Relaxed structures: P21212 Pd7Se4(110) on P63/mmc Cd(0001)

1 cell of Pd7Se4(110) on 8 of Cd(0001), with [001] along [1-100]; the film is strained by −2.9% and −4.2% in the plane and +5.7% along its normal. The learned potential PET-MAD placed the film on the substrate, for up to three pairs of terminations. DFT then relaxed up to 6 Å on each side of the interface, with the rest of the substrate held and the rest of the film rigid, and the same atoms of each slab alone.

The interface (40 Cd, 28 Pd and 16 Se atoms), relaxed in r2SCAN+rVV10:
84
Lattice="0 5.1631 0 -11.9236 0 0 0 0 38.4" pbc="T T F"
Cd -10.438 0.86 7.071
Cd -7.457 0.86 7.071
Cd -4.476 0.86 7.071
Cd -1.495 0.86 7.071
Cd -8.947 3.441 7.071
Cd -5.966 3.441 7.071
Cd -2.986 3.441 7.071
Cd -0.005 3.441 7.071
Cd -8.946 1.722 9.883
Cd -5.965 1.722 9.883
Cd -2.984 1.722 9.883
Cd -0.003 1.722 9.883
Cd -10.436 4.304 9.883
Cd -7.455 4.304 9.883
Cd -4.474 4.304 9.883
Cd -1.493 4.304 9.883
Cd -10.433 0.861 12.605
Cd -7.452 0.861 12.605
Cd -4.471 0.861 12.605
Cd -1.49 0.861 12.605
Cd -8.943 3.442 12.605
Cd -5.962 3.442 12.605
Cd -2.981 3.442 12.605
Cd 0 3.442 12.605
Cd -6.008 1.634 15.114
Cd -4.348 4.402 15.199
Cd -0.072 1.756 15.31
Cd -7.583 4.304 15.267
Cd -10.437 4.413 15.325
Cd -1.499 4.358 15.472
Cd -3.079 1.844 16.069
Cd -9.067 1.826 16.208
Cd -5.85 3.199 17.411
Cd -11.23 3.107 17.911
Cd -7.085 0.597 17.983
Cd -1.305 1.041 18.272
Cd -2.915 3.762 18.733
Cd -10.199 0.493 18.893
Cd -4.323 1.215 18.895
Cd -8.329 3.172 19.334
Pd -5.586 4.148 19.849
Pd -0.458 4.324 19.965
Pd -7.888 0.51 20.556
Se -1.496 2.352 21.077
Pd -3.962 2.346 21.442
Pd -10.011 4.099 21.398
Se -9.963 1.605 21.597
Se -6.445 2.281 21.565
Se -4.028 4.989 21.666
Pd -0.221 0.698 22.331
Pd -7.51 4.038 22.813
Pd -2.078 3.995 22.833
Pd -5.604 0.736 23.349
Pd -9.482 2.496 23.917
Se -11.135 4.285 23.923
Se -8.068 0.596 24.446
Se -2.149 0.622 24.481
Pd -3.728 2.417 24.534
Pd -0.603 2.435 24.495
Pd -6.74 2.514 25.107
Se -5.093 4.282 25.15
Pd -10.704 0.774 25.683
Pd -8.743 4.103 26.06
Pd -2.202 4.05 26.153
Pd -4.136 0.713 26.73
Se -9.841 2.398 27.311
Se -6.319 1.57 27.486
Pd -0.374 2.401 27.513
Pd -6.258 4.099 27.526
Se -0.311 5.006 27.498
Se -2.874 2.437 27.867
Pd -8.532 0.6 28.28
Pd -10.526 4.109 29.092
Pd -3.993 4.106 29.245
Pd -1.872 0.643 29.274
Se -7.618 3.965 29.655
Pd -5.913 2.256 29.886
Pd -9.108 2.249 30.37
Pd -0.044 2.254 30.512
Se -1.676 3.952 30.898
Pd -3.26 2.14 31.003
Se -4.886 0.328 31.069
Se -10.426 0.385 31.114
Pd -7.401 0.39 31.369

The strained slab of P21212 Pd7Se4(110) alone (28 Pd and 16 Se atoms), relaxed in r2SCAN+rVV10:
44
Lattice="0 5.1631 0 -11.9236 0 0 0 0 25.6" pbc="T T F"
Se -2.919 4.742 7.309
Pd -0.427 4.374 7.44
Pd -7.577 0.334 7.877
Se -1.164 2.118 7.956
Se -9.721 1.437 8.256
Pd -3.629 1.684 8.316
Se -6.104 2.109 8.507
Pd -9.87 4.041 8.54
Pd -4.902 4.216 8.495
Pd -11.874 0.727 9.571
Pd -2.112 3.815 9.577
Pd -7.302 3.777 9.875
Pd -5.51 0.734 10.456
Pd -9.443 2.258 10.707
Se -10.988 4.139 11.05
Se -2.104 0.492 11.26
Se -7.947 0.495 11.373
Pd -3.613 2.357 11.466
Pd -0.674 2.442 11.507
Pd -6.729 2.478 12.152
Se -5.004 4.204 12.172
Pd -10.701 0.784 12.665
Pd -8.748 4.114 13.023
Pd -2.207 4.061 13.116
Pd -4.141 0.724 13.693
Se -9.846 2.409 14.274
Se -6.324 1.581 14.449
Pd -0.379 2.412 14.475
Pd -6.263 4.11 14.489
Se -0.316 5.017 14.46
Se -2.879 2.448 14.829
Pd -8.537 0.611 15.243
Pd -10.531 4.12 16.055
Pd -1.877 0.654 16.237
Pd -3.998 4.117 16.207
Se -7.623 3.976 16.618
Pd -5.918 2.267 16.848
Pd -9.113 2.26 17.333
Pd -0.049 2.265 17.474
Se -1.681 3.963 17.86
Se -4.891 0.339 18.032
Pd -3.265 2.151 17.965
Se -10.431 0.396 18.077
Pd -7.406 0.401 18.332

The interface (40 Cd, 28 Pd and 16 Se atoms), relaxed in r2SCAN+rVV10:
84
Lattice="0 5.1631 0 -11.9236 0 0 0 0 38.4" pbc="T T F"
Cd -10.438 0.86 6.997
Cd -7.457 0.86 6.997
Cd -4.476 0.86 6.997
Cd -1.495 0.86 6.997
Cd -8.947 3.441 6.997
Cd -5.966 3.441 6.997
Cd -2.986 3.441 6.997
Cd -0.005 3.441 6.997
Cd -8.946 1.722 9.809
Cd -5.965 1.722 9.809
Cd -2.984 1.722 9.809
Cd -0.003 1.722 9.809
Cd -10.436 4.304 9.809
Cd -7.455 4.304 9.809
Cd -4.474 4.304 9.809
Cd -1.493 4.304 9.809
Cd -10.433 0.861 12.531
Cd -7.452 0.861 12.531
Cd -4.471 0.861 12.531
Cd -1.49 0.861 12.531
Cd -8.943 3.442 12.531
Cd -5.962 3.442 12.531
Cd -2.981 3.442 12.531
Cd 0 3.442 12.531
Cd -1.401 4.299 15.138
Cd -8.994 1.695 15.226
Cd -2.883 1.701 15.244
Cd -6.029 1.775 15.193
Cd -4.501 4.294 15.218
Cd -10.426 4.272 15.299
Cd -7.444 4.339 15.432
Cd -11.877 1.61 16.033
Cd -4.68 0.814 17.639
Cd -2.932 3.661 17.635
Cd -8.917 3.478 17.917
Cd -11.83 3.871 18.006
Cd -7.61 0.836 18.238
Cd -5.974 3.477 18.514
Cd -10.423 1.239 18.907
Cd -1.429 1.253 18.873
Pd -3.808 2.157 19.704
Pd -1.687 3.966 20.041
Pd -5.867 0.62 20.495
Se -7.331 2.541 20.838
Se -10.229 3.882 20.831
Pd -8.755 0.612 21.047
Se -4.211 4.125 21.125
Pd -11.806 0.516 21.244
Pd -2.815 0.754 21.861
Se -1.167 2.477 21.983
Pd -6.895 4.236 22.512
Pd -4.906 2.399 22.646
Pd -10.3 2.315 22.698
Pd -0.259 4.119 23.503
Se -5.938 0.731 24.002
Pd -8.46 0.716 24.219
Pd -2.522 2.476 24.235
Se -8.513 3.313 24.209
Se -2.491 5.079 24.257
Se -10.915 0.724 24.509
Pd -4.681 4.185 25.137
Pd -6.664 2.37 25.659
Pd -0.041 2.475 25.738
Pd -9.97 4.239 26.103
Pd -2.082 0.831 26.612
Se -3.64 2.663 26.71
Pd -8.191 0.793 27.245
Se -6.611 4.18 27.248
Pd -5.052 0.831 27.279
Se -0.69 4.154 27.34
Se -9.519 2.662 27.904
Pd -11.109 0.786 27.976
Pd -3.197 4.279 28.527
Pd -1.288 2.31 28.835
Pd -6.775 2.438 28.94
Pd -8.586 4.386 29.46
Pd -4.894 0.747 30.248
Pd -10.685 2.576 30.17
Se -4.885 3.454 30.193
Se -2.346 0.72 30.306
Se -10.727 0.041 30.407
Se -7.321 0.883 30.713
Pd -0.91 4.066 30.856
Pd -3.029 2.672 31.485

The strained slab of P21212 Pd7Se4(110) alone (28 Pd and 16 Se atoms), relaxed in r2SCAN+rVV10:
44
Lattice="0 5.1631 0 -11.9236 0 0 0 0 25.6" pbc="T T F"
Pd -3.528 1.973 6.987
Pd -1.734 4.085 7.534
Pd -5.801 0.724 7.786
Se -7.346 2.541 7.802
Se -10.253 3.939 7.888
Se -4.209 4.064 7.979
Pd -8.761 0.669 8.28
Pd -11.723 0.563 8.491
Se -1.24 2.377 9.125
Pd -3.005 0.705 9.202
Pd -6.977 4.218 9.536
Pd -10.23 2.385 9.792
Pd -4.938 2.521 9.777
Pd -0.245 4.059 10.579
Se -5.97 0.744 11.051
Se -8.498 3.339 11.347
Pd -8.474 0.746 11.353
Pd -2.519 2.461 11.386
Se -2.466 5.02 11.437
Se -10.929 0.734 11.599
Pd -4.704 4.198 12.237
Pd -6.671 2.381 12.779
Pd -0.048 2.487 12.858
Pd -9.978 4.251 13.223
Pd -2.089 0.843 13.731
Se -3.648 2.675 13.83
Pd -8.198 0.805 14.365
Pd -5.06 0.843 14.398
Se -6.618 4.191 14.368
Se -0.698 4.166 14.46
Se -9.526 2.674 15.024
Pd -11.116 0.797 15.096
Pd -3.204 4.291 15.647
Pd -1.295 2.322 15.955
Pd -6.782 2.45 16.06
Pd -8.593 4.398 16.58
Pd -10.692 2.587 17.29
Se -4.892 3.465 17.313
Se -2.353 0.732 17.426
Pd -4.901 0.759 17.368
Se -10.734 0.053 17.527
Se -7.329 0.895 17.832
Pd -0.917 4.077 17.975
Pd -3.037 2.684 18.604

The interface (40 Cd, 28 Pd and 16 Se atoms), relaxed in r2SCAN+rVV10:
84
Lattice="0 5.1631 0 -11.9236 0 0 0 0 38.4" pbc="T T F"
Cd -10.438 0.86 6.976
Cd -7.457 0.86 6.976
Cd -4.476 0.86 6.976
Cd -1.495 0.86 6.976
Cd -8.947 3.441 6.976
Cd -5.966 3.441 6.976
Cd -2.986 3.441 6.976
Cd -0.005 3.441 6.976
Cd -8.946 1.722 9.788
Cd -5.965 1.722 9.788
Cd -2.984 1.722 9.788
Cd -0.003 1.722 9.788
Cd -10.436 4.304 9.788
Cd -7.455 4.304 9.788
Cd -4.474 4.304 9.788
Cd -1.493 4.304 9.788
Cd -10.433 0.861 12.511
Cd -7.452 0.861 12.511
Cd -4.471 0.861 12.511
Cd -1.49 0.861 12.511
Cd -8.943 3.442 12.511
Cd -5.962 3.442 12.511
Cd -2.981 3.442 12.511
Cd 0 3.442 12.511
Cd -11.889 1.716 15.182
Cd -6.003 1.707 15.204
Cd -3.034 1.738 15.203
Cd -10.379 4.321 15.176
Cd -1.531 4.275 15.207
Cd -7.439 4.304 15.376
Cd -8.933 1.694 15.594
Cd -4.459 4.255 15.566
Cd -1.625 0.758 17.661
Cd -11.88 3.592 17.7
Cd -4.702 0.882 17.91
Cd -9.004 3.614 17.999
Cd -6.093 3.545 18.057
Cd -10.494 0.957 18.396
Cd -3.087 3.279 18.714
Cd -7.556 1.165 19.122
Pd -0.757 2.167 19.781
Pd -2.996 0.615 20.067
Pd -5.199 2.241 20.321
Se -8.395 3.885 20.739
Pd -10.854 4.019 21.012
Se -4.987 4.627 21.105
Se -1.439 4.173 21.162
Se -10.841 1.357 21.26
Pd -7.109 0.491 21.842
Pd -2.538 2.347 22.28
Pd -8.965 2.306 22.504
Pd -0.597 0.519 22.925
Pd -4.472 3.848 23.436
Se -6.102 2.048 23.451
Se -3.072 0.623 23.933
Se -9.049 0.521 24.124
Pd -10.666 3.935 24.106
Pd -7.469 3.91 24.064
Pd -1.755 3.841 24.604
Se -0.103 2.086 24.744
Pd -5.671 0.433 25.233
Pd -3.712 2.261 25.619
Pd -9.095 2.314 25.711
Pd -11.018 0.489 26.297
Se -4.802 3.974 26.865
Se -1.304 4.838 26.986
Se -7.173 1.384 27.051
Pd -1.253 2.264 27.087
Pd -7.264 3.969 27.068
Se -9.774 3.914 27.457
Pd -3.488 0.585 27.861
Pd -5.436 2.304 28.66
Pd -8.724 0.55 28.827
Pd -10.861 2.211 28.834
Se -2.631 2.377 29.279
Pd -0.933 4.125 29.276
Pd -4.033 4.176 30.019
Pd -6.924 4.101 30.127
Se -8.426 2.28 30.537
Pd -9.908 4.136 30.645
Se -11.661 0.697 30.682
Se -5.435 0.834 30.657
Pd -2.22 0.771 30.983
Pd -0.246 2.935 31.494

The strained slab of P21212 Pd7Se4(110) alone (28 Pd and 16 Se atoms), relaxed in r2SCAN+rVV10:
44
Lattice="0 5.1631 0 -11.9236 0 0 0 0 25.6" pbc="T T F"
Pd -0.698 2.018 6.94
Pd -2.884 0.636 7.643
Se -8.407 3.817 7.715
Se -5.014 4.621 7.897
Se -1.452 3.954 8.117
Se -10.767 1.203 8.209
Pd -5.04 2.132 8.286
Pd -10.829 3.91 8.252
Pd -7.1 0.276 8.977
Pd -8.892 2.2 9.463
Pd -2.499 2.393 9.605
Pd -0.577 0.426 9.861
Pd -4.606 3.935 10.417
Se -6.183 2.03 10.541
Se -3.114 0.569 11.094
Se -9.098 0.525 11.208
Pd -10.675 3.885 11.178
Pd -7.55 3.888 11.176
Se -0.145 2.026 11.735
Pd -1.714 3.868 11.745
Pd -5.701 0.427 12.326
Pd -3.751 2.262 12.707
Pd -9.133 2.316 12.8
Pd -11.056 0.491 13.386
Se -4.841 3.976 13.953
Se -7.212 1.385 14.139
Se -1.343 4.839 14.074
Pd -1.292 2.266 14.175
Pd -7.303 3.971 14.157
Se -9.813 3.916 14.545
Pd -3.526 0.587 14.949
Pd -5.474 2.305 15.748
Pd -8.763 0.552 15.915
Pd -10.899 2.212 15.922
Se -2.669 2.378 16.367
Pd -0.971 4.127 16.364
Pd -4.072 4.178 17.107
Pd -6.962 4.102 17.215
Se -8.465 2.281 17.625
Se -5.473 0.836 17.745
Pd -9.946 4.138 17.733
Se -11.7 0.698 17.77
Pd -2.258 0.772 18.071
Pd -0.284 2.937 18.582
